Relaxed structures: amorphous Ti44Hf32Y24 oxide

A learned potential made each cell by melting and quenching, and DFT then relaxed it at 0 K.

A cell of the glass, with its volume free (Hf11O64Ti15Y8), relaxed in r2SCAN+rVV10:
98
Lattice="10.6293 0 0 0 10.6293 0 0 0 10.6293" pbc="T T T"
O 2.134 9.138 0.062
O 2.332 1.19 0.352
O 9.272 4.671 0.356
O 3.935 7.08 0.515
Hf 0.168 8.693 0.465
O 0.874 3.158 0.861
Ti 4.424 3.53 0.851
O 6.29 3.539 0.955
Ti 6.059 10.201 1.037
O 8.601 2.053 1.053
O 10.36 10.504 1.141
O 4.175 9.956 1.422
Ti 9.589 6.11 1.488
Y 5.916 6.432 1.462
Ti 3.094 8.309 1.489
O 9.297 8.018 1.679
Ti 9.824 3.269 1.76
O 6.603 8.625 1.81
O 4.232 4.97 1.867
O 3.896 2.377 2.099
O 1.459 7.651 2.134
O 7.85 5.905 2.187
O 6.446 0.796 2.264
Ti 1.96 2.223 2.263
Ti 7.019 2.591 2.292
O 10.43 5.054 2.722
O 0.074 2.218 2.99
O 8.419 3.503 3.073
Ti 8.083 8.505 3.222
O 2.15 0.742 3.288
O 3.671 8.308 3.275
O 2.086 3.757 3.366
O 5.767 6.129 3.843
O 6.161 3.484 3.888
O 8.887 9.977 3.861
Ti 1.981 7.648 4.023
Y 4.117 10.561 3.979
Y 4.031 4.54 4.165
Hf 7.74 5.238 4.161
O 8.767 7.112 4.185
Y 0.184 0.421 4.34
O 6.626 8.708 4.467
O 1.234 9.086 4.466
Hf 0.581 4.437 4.627
O 5.857 0.722 4.907
O 3.826 2.24 5.121
O 0.899 6.423 5.092
O 3.365 6.772 5.334
O 9.338 4.708 5.39
Hf 5.422 7.413 5.418
O 0.43 2.587 5.561
Hf 5.898 2.503 5.715
Y 7.669 10.419 5.745
O 4.378 9.277 5.848
O 7.782 2.11 6.029
Ti 2.227 2.237 6.014
O 2.354 4.301 5.954
O 7.18 6.117 6.028
O 1.819 0.433 6.144
O 5.127 4.459 6.248
Y 9.48 7.085 6.325
O 9.864 0.324 6.484
O 8.263 8.757 6.899
Ti 1.88 6.724 6.957
O 0.752 8.317 7.025
Y 9.453 2.652 7.267
O 5.639 7.485 7.514
O 0.341 5.93 7.645
Hf 0.653 10.204 7.621
Ti 4.214 9.495 7.655
O 6.137 10.406 7.739
O 5.384 2.411 7.799
O 2.506 2.484 7.802
Hf 3.859 4.048 7.787
O 3.095 8.048 7.862
Hf 6.922 5.625 8.012
O 8.344 4.303 8.277
O 2.894 5.747 8.26
O 8.595 6.727 8.489
O 2.888 10.577 8.475
Ti 6.31 1.215 8.834
O 8.097 1.596 8.805
Y 7.44 8.634 8.849
O 0.168 3.801 8.889
O 5.214 5.039 8.939
O 0.203 1.179 8.975
Ti 9.855 5.386 9.165
Hf 4.372 6.986 9.16
O 9.88 9.42 9.386
O 4.78 9.085 9.507
Hf 1.553 2.619 9.657
O 3.364 3.556 9.936
O 6.421 6.883 9.908
Hf 9.268 0.635 10.297
O 5.12 0.981 10.292
Ti 3.434 10.586 10.287
O 7.422 10.316 10.366
O 10.54 6.701 10.458

A cell of the glass, with its volume free (Hf11O64Ti15Y8), relaxed in r2SCAN+rVV10:
98
Lattice="10.5024 0 0 0 10.5024 0 0 0 10.5024" pbc="T T T"
O 7.353 8.373 0.009
O 5.888 5.693 0.097
O 4.029 1.425 0.325
O 7.451 1.397 0.301
O 4.764 9.295 0.313
O 2.775 4.808 0.643
Hf 0.392 10.079 0.606
Hf 2.501 2.717 0.664
Y 9.458 2.644 1.039
Hf 7.791 10.051 1.108
Hf 5.819 2.397 1.204
Hf 9.35 6.881 1.209
O 7.389 3.778 1.324
O 0.14 5.459 1.712
O 9.554 8.881 1.699
Hf 3.274 8.999 1.719
O 4.511 7.169 1.805
O 9.518 0.699 1.888
O 5.947 0.566 2.031
O 4.161 3.311 2.001
O 1.884 0.014 2.115
Ti 3.95 5.356 2.06
O 1.144 2.865 2.179
O 7.78 6.228 2.201
O 1.837 7.737 2.267
O 7.427 9.226 2.912
Ti 0.603 4.425 3.14
O 9.363 3.674 3.169
O 2.695 5.151 3.292
O 5.427 5.179 3.318
Y 6.171 7.436 3.333
Hf 7.456 4.42 3.393
O 4.446 9.332 3.356
O 6.42 2.609 3.584
Ti 5.239 0.414 3.738
O 9.761 7.538 3.704
Ti 9.133 9.407 3.785
Y 1.068 1.092 3.9
Ti 1.227 7.56 3.936
O 3.786 1.413 4.423
O 0.698 9.354 4.406
O 9.439 0.625 4.469
O 0.479 5.783 4.56
O 7.702 6.112 4.626
Y 4.023 3.727 4.665
O 1.192 3.284 4.773
O 6.418 0.093 5.072
O 8.22 8.713 5.218
O 2.414 7.777 5.277
Y 7.82 1.709 5.362
Ti 9.263 6.966 5.484
O 5.651 7.314 5.514
O 7.86 3.909 5.564
O 1.777 0.576 6.049
Ti 0.987 4.621 6.061
O 5.347 4.814 6.149
O 2.711 5.004 6.121
Ti 6.897 5.729 6.281
Ti 3.634 0.847 6.448
Ti 1.286 9.178 6.439
O 4.52 9.845 6.413
O 10.436 7.9 6.549
Hf 6.447 8.963 6.525
O 9.61 5.449 6.6
Y 3.834 6.84 6.749
O 4.299 2.582 6.762
O 7.794 7.235 7.045
O 9.224 1.708 7.293
O 6.881 2.422 7.387
O 0.43 3.553 7.442
Hf 8.868 3.742 7.484
O 7.774 9.946 7.639
O 2.583 8.477 7.666
Ti 5.422 3.602 7.897
O 0.472 9.798 7.999
O 7.082 4.863 8.066
O 5.458 7.937 8.13
Y 0.906 1.534 8.164
O 3.03 0.766 8.253
O 4.268 5.129 8.367
O 1.479 6.152 8.5
Y 9.145 8.44 8.513
Hf 7.717 1.142 8.768
O 5.748 0.457 8.903
O 2.319 3.285 9.248
Ti 1.867 7.908 9.248
Ti 2.721 5.1 9.291
O 8.681 3.21 9.456
Ti 4.166 0.123 9.551
O 5.78 3.229 9.705
O 3.349 7.093 9.92
O 9.151 10.346 9.871
O 8.67 5.966 10.021
Ti 7.311 4.747 10.081
Hf 5.477 7.564 10.066
O 0.155 8.023 10.164
O 2.296 9.512 10.328
O 0.793 1.535 10.432

A cell of the glass, with its volume free (Hf11O64Ti15Y8), relaxed in r2SCAN+rVV10:
98
Lattice="10.6354 0 0 0 10.6354 0 0 0 10.6354" pbc="T T T"
O 2.706 6.172 0.017
O 5.26 5.837 0.12
O 8.238 6.061 0.243
O 8.355 3.131 0.395
O 2.831 0.584 0.54
O 10.489 4.93 0.499
O 6.454 8.619 0.489
O 2.787 3.478 0.679
O 6.142 0.585 0.853
Hf 1.415 8.814 0.876
Ti 7.574 10.063 1.001
O 3.424 8.461 1.232
Ti 4.274 6.773 1.308
O 0.563 1.829 1.58
Ti 2.519 2.035 1.624
Y 6.414 2.572 1.588
O 8.739 0.871 1.835
Y 1.59 5.101 1.813
Hf 8.973 4.936 1.927
O 0.729 7.255 2.112
O 8.65 8.865 2.08
O 0.634 9.725 2.465
O 3.463 5.832 2.611
O 4.182 2.004 2.672
O 5.612 7.107 2.705
O 7.797 3.728 2.947
O 8.531 6.613 2.945
Hf 10.356 0.745 3.047
Ti 7.171 7.98 2.96
O 6.405 9.81 3.134
O 1.984 3.225 3.267
O 10.526 4.704 3.29
Hf 10.13 8.142 3.428
O 6.5 1.788 3.795
O 3.601 10.181 3.868
Ti 5.298 0.339 4.023
O 9.84 2.342 4.275
Ti 3.66 2.973 4.283
O 9.389 10.036 4.385
Y 4.388 6.587 4.531
Ti 7.906 2.691 4.575
O 4.8 4.29 4.693
O 1.112 0.501 4.85
Ti 0.573 3.674 4.764
O 7.465 8.144 4.777
O 1.292 8.432 4.761
O 9.839 7.117 5.217
O 4.351 1.655 5.327
Ti 2.558 9.83 5.269
O 2.497 5.973 5.436
O 2.281 3.249 5.624
Ti 7.756 9.864 5.575
O 8.146 1.142 5.714
O 7.615 4.084 5.689
O 5.886 10.316 5.737
O 3.783 8.334 5.81
Ti 0.928 6.953 5.857
O 0.412 5 6.037
O 5.929 6.111 5.97
Hf 10.175 0.672 6.127
Ti 5.871 4.377 6.507
Y 8.033 6.602 6.471
O 10.624 2.589 6.607
Ti 2.494 4.685 6.851
O 8.957 9.671 6.88
O 3.197 10.539 6.958
O 4.208 3.723 7.239
Hf 4.977 9.051 7.272
Hf 4.617 1.553 7.38
O 6.745 8.215 7.4
O 6.392 2.593 7.506
O 1.06 7.546 7.545
O 0.558 0.014 7.714
O 3.477 5.912 7.933
O 6.712 5.137 8.155
Ti 10.569 3.279 8.279
O 1.531 4.315 8.374
O 5.29 0.004 8.522
O 9.317 4.63 8.631
O 8.818 7.202 8.581
O 9.007 2.076 8.743
O 3.326 1.964 8.829
Y 9.941 9.121 8.793
Hf 2.525 7.284 9.003
O 4.525 8.042 9.003
Hf 1.912 0.569 9.125
Hf 7.45 3.412 9.062
Y 6.621 7.073 9.477
O 2.429 9.259 9.55
O 0.694 2.177 9.587
Y 3.918 4.241 9.588
Ti 9.725 6.069 9.843
O 0.418 7.547 10.086
O 8.488 10.379 10.099
O 5.8 3.217 10.193
O 0.358 10.355 10.436
Y 4.628 9.913 10.546
Hf 9.669 1.45 10.634

A cell of the glass, with its volume free (Hf11O64Ti15Y8), relaxed in r2SCAN+rVV10:
98
Lattice="10.5404 0 0 0 10.5404 0 0 0 10.5404" pbc="T T T"
O 8.428 4.642 0.118
Ti 6.275 9.581 0.123
Hf 7.474 6.646 0.16
O 0.691 5.901 0.275
O 5.061 2.526 0.646
O 2.339 3.602 0.728
Hf 9.319 10.187 0.664
O 3.457 6.065 0.821
O 6.087 5.533 1.114
O 0.212 8.749 1.119
O 2.282 0.307 1.357
Ti 1.869 5.185 1.416
Hf 4.346 0.96 1.6
O 10.539 3.834 1.562
Ti 2.098 8.998 1.556
Hf 1.091 2.094 1.707
O 8.796 6.627 1.675
O 6.506 8.049 1.733
Ti 4.962 6.808 1.815
O 6.109 10.462 1.869
O 9.864 1.06 1.956
O 7.694 2.845 2.042
O 3.915 8.465 1.999
Hf 8.795 4.689 2.21
O 8.713 9.572 2.718
O 2.965 2.291 2.782
O 1.669 8.251 3.196
Ti 6.989 9.095 3.211
O 1.987 5.142 3.267
Y 9.966 7.761 3.304
O 4.067 0.226 3.618
O 9.997 5.482 3.612
O 4.85 6.368 3.59
O 7.262 4.666 3.709
O 0.807 1.398 3.803
Ti 7.284 2.786 3.812
O 5.42 2.388 3.946
Y 3.791 4.052 4.05
Hf 9.47 0.569 4.101
O 7.331 0.681 4.136
O 7.672 7.594 4.086
Y 3.686 8.463 4.25
Ti 2.485 1.109 4.384
O 9.07 2.629 4.375
O 5.753 9.303 4.637
Ti 5.567 0.639 4.75
Ti 0.734 5.377 4.9
O 10.341 9.485 4.875
Hf 6.718 6.084 5.054
O 2.46 10.091 5.397
O 2.862 2.458 5.459
O 0.18 6.949 5.552
O 5.182 4.662 5.738
O 2.43 4.95 5.756
O 2.721 7.52 5.929
O 0.176 4.02 6.044
O 7.137 2.935 6.059
O 8.249 5.51 6.195
O 8.996 0.818 6.323
Hf 1.125 8.755 6.277
O 5.456 7.035 6.374
O 5.103 1.101 6.486
Hf 9.119 2.797 6.579
Ti 5.468 3.013 6.854
Hf 3.731 6.022 6.945
O 7.666 8.211 6.929
Ti 1.847 3.406 6.963
O 0.687 1.879 7.267
O 3.7 3.711 7.442
Ti 8.882 6.727 7.388
O 10.078 8.337 7.609
Ti 6.145 7.837 8.008
O 1.803 9.852 7.963
Y 8.491 9.999 7.977
O 4.216 8.234 8.078
Y 4.065 10.428 8.191
O 2.252 6.705 8.434
O 6.304 9.684 8.504
O 5.871 2.971 8.579
O 8.98 3.076 8.575
O 1.484 4.081 8.597
O 9.909 5.898 8.643
O 7.382 6.5 8.64
Ti 1.141 0.955 8.776
O 4.56 5.697 8.819
O 2.862 1.564 8.983
O 10.245 10.268 9.422
Ti 3.625 7.188 9.545
Y 0.514 7.759 9.532
Y 3.832 3.653 9.637
Hf 10.34 4.136 9.793
O 5.62 7.759 10.093
O 0.463 2.077 10.228
O 7.661 0.543 10.29
O 8.174 8.619 10.322
Y 7.185 2.723 10.365
O 2.456 8.395 10.386
O 4.648 10.411 10.373

A cell of the glass, with its volume free (Hf11O64Ti15Y8), relaxed in r2SCAN+rVV10:
98
Lattice="10.5869 0 0 0 10.5869 0 0 0 10.5869" pbc="T T T"
O 0.379 0.859 0.153
Ti 6.645 6.642 0.261
O 10.479 7.114 0.306
Y 0.665 9.244 0.344
O 2.771 6.981 0.449
O 0.744 4.774 0.5
O 5.691 9.716 0.735
O 8.68 9.791 0.667
O 6.105 2.718 0.928
Hf 2.799 5.04 1.119
Hf 4.099 8.444 1.255
Y 7.868 3.749 1.474
O 2.43 2.987 1.72
O 8.225 6.16 1.699
Y 5.088 1.108 1.794
O 8.727 1.59 1.791
O 4.579 4.982 1.888
O 5.922 7.346 1.89
Hf 10.398 5.931 1.996
O 0.104 9.736 2.506
O 3.683 10.143 2.468
Ti 8.505 10.455 2.476
O 1.789 5.773 2.727
O 9.742 4.226 2.855
O 6.848 0.241 3.01
O 3.439 7.823 3.13
Ti 7.263 6.91 3.176
O 0.389 1.701 3.439
Ti 2.193 2.35 3.422
O 6.841 4.127 3.47
O 7.876 8.503 3.488
Hf 4.834 4.451 3.726
O 0.084 7.06 3.696
O 4.215 2.458 3.752
Ti 0.367 10.42 4.122
Ti 2.219 6.91 4.155
O 9.143 0.067 4.39
O 1.621 3.717 4.381
O 5.874 6.239 4.376
Hf 3.444 9.637 4.399
O 2.234 0.73 4.579
Hf 10.184 3.222 4.557
O 8.401 6.03 4.605
O 1.538 8.87 4.705
O 3.478 5.538 4.901
O 5.044 0.035 5.019
Y 7.137 9.875 5.204
Ti 7.27 4.623 5.313
Ti 10.064 6.555 5.339
O 8.432 3.322 5.663
O 5.555 3.825 5.681
O 3.624 8.009 5.703
Hf 4.921 1.908 5.83
O 10.401 4.85 5.939
O 1.403 6.742 5.934
O 6.902 1.211 6.241
Hf 5.025 6.659 6.163
O 0.336 2.367 6.345
O 0.428 10.294 6.318
O 3.069 2.628 6.381
O 6.417 8.114 6.449
O 9.545 7.845 6.532
Ti 1.803 1.291 6.672
Y 2.004 4.641 6.7
O 2.964 10.28 6.829
O 6.97 5.705 6.908
Hf 1.768 8.546 6.954
O 3.996 5.744 7.654
Hf 7.939 7.365 7.668
O 8.101 9.632 7.733
Ti 9.85 10.198 7.737
O 4.929 1.648 7.885
Y 9.276 3.472 7.893
Ti 6.781 1.128 8.058
O 3.322 8.387 8.346
O 9.527 1.223 8.442
O 7.119 2.878 8.363
O 1.989 1.229 8.484
O 9.254 5.83 8.534
O 1.544 6.629 8.484
O 0.758 4.078 8.578
O 0.454 9.156 8.643
O 5.695 10.049 8.734
Hf 3.696 0.002 8.942
Ti 3.438 6.76 9.14
Ti 0.244 5.804 9.459
Y 5.255 3.326 9.644
O 7.537 7.803 9.635
O 7.438 0.831 9.875
O 3.298 4.456 9.852
O 5.024 7.229 10.076
Ti 6.969 9.649 10.075
Y 1.632 2.604 10.162
O 3.921 1.528 10.32
O 9.247 3.112 10.284
O 6.717 4.99 10.347
Ti 9.211 1.339 10.56
O 2.897 9.583 10.576

A cell of the glass, with its volume free (Hf11O64Ti15Y8), relaxed in r2SCAN+rVV10:
98
Lattice="10.683 0 0 0 10.683 0 0 0 10.683" pbc="T T T"
O 1.412 0.049 0.092
O 5.727 4.131 0.116
O 2.002 7.585 0.068
O 6.09 6.93 0.332
Ti 5.972 8.768 0.359
Ti 9.228 7.629 0.828
Y 6.872 2.445 1.103
O 3.459 3.856 1.147
O 7.767 8.657 1.264
O 0.961 5.719 1.415
O 10.017 0.377 1.536
O 0.864 2.653 1.731
O 2.958 1.27 1.793
Y 4.83 5.586 1.762
Ti 1.164 0.467 1.906
O 5.365 9.619 1.882
O 8.857 6.016 1.988
O 10.441 8.249 1.978
O 8.885 2.869 2.072
Hf 1.83 7.659 2.168
Hf 10.363 4.316 2.323
O 7.35 0.615 2.358
Ti 2.526 3.037 2.547
O 2.084 9.66 2.542
O 5.239 2.155 2.717
O 3.706 7.234 2.669
O 6.486 4.554 2.922
Ti 7.098 9.515 2.878
Hf 9.134 1.125 3.188
O 6.593 7.506 3.24
Y 4.014 0.346 3.542
O 3.852 4.558 3.516
O 1.226 4.147 3.643
O 8.819 9.633 3.563
Hf 7.773 5.973 3.763
O 0.35 0.824 3.921
Ti 5.5 3.368 3.994
O 1.096 7.362 4.035
Ti 10.153 8.368 4.048
O 9.313 4.486 4.099
O 2.93 2.317 4.215
Y 4.803 7.775 4.478
O 6.068 9.913 4.453
O 9.079 7.155 4.741
O 6.831 2.538 4.863
Hf 2.598 4.287 5.143
O 3.471 9.405 5.092
O 8.723 0.844 5.278
O 6.199 6.081 5.418
O 0.121 9.216 5.555
Hf 6.753 0.691 5.763
O 4.623 1.022 5.809
O 4.664 3.796 5.808
Ti 10.075 4.367 5.765
O 3.472 6.211 5.813
O 0.93 5.314 5.915
Hf 10.663 0.52 5.993
O 10.368 2.655 6.353
Y 1.29 7.452 6.429
Ti 4.985 5.537 6.618
O 1.907 0.601 6.725
O 8.611 4.853 6.721
Ti 3.381 10.312 6.703
O 2.493 3.317 6.977
O 7.123 10.079 7.265
Hf 4.396 2.419 7.395
O 9.84 7.4 7.483
O 6.539 1.942 7.558
O 2.831 8.773 7.603
O 9.769 10.48 7.762
O 5.047 6.811 8.021
Y 8.707 2.835 8.112
O 4.454 0.379 8.205
O 5.033 4.262 8.25
Hf 8.529 8.858 8.183
O 10.527 4.537 8.269
Ti 9.116 5.897 8.32
Ti 1.213 3.336 8.409
O 1.762 6.559 8.47
O 7.619 7.001 8.643
Ti 6.499 0.561 9.001
O 0.098 2.086 8.984
Hf 3.4 7.566 9.124
O 3.282 2.412 9.207
O 7.909 4.535 9.216
Hf 6.216 5.643 9.434
O 6.935 9.526 9.626
O 8.042 1.424 9.721
O 1.852 4.33 9.858
Y 10.083 0.278 10.027
O 9.46 8.834 9.974
Ti 3.804 3.991 10.092
O 9.916 6.307 10.13
O 3.988 5.848 10.157
Ti 1.058 6.035 10.172
O 4.295 9.024 10.19
Y 3.493 0.437 10.351
O 5.588 1.144 10.467
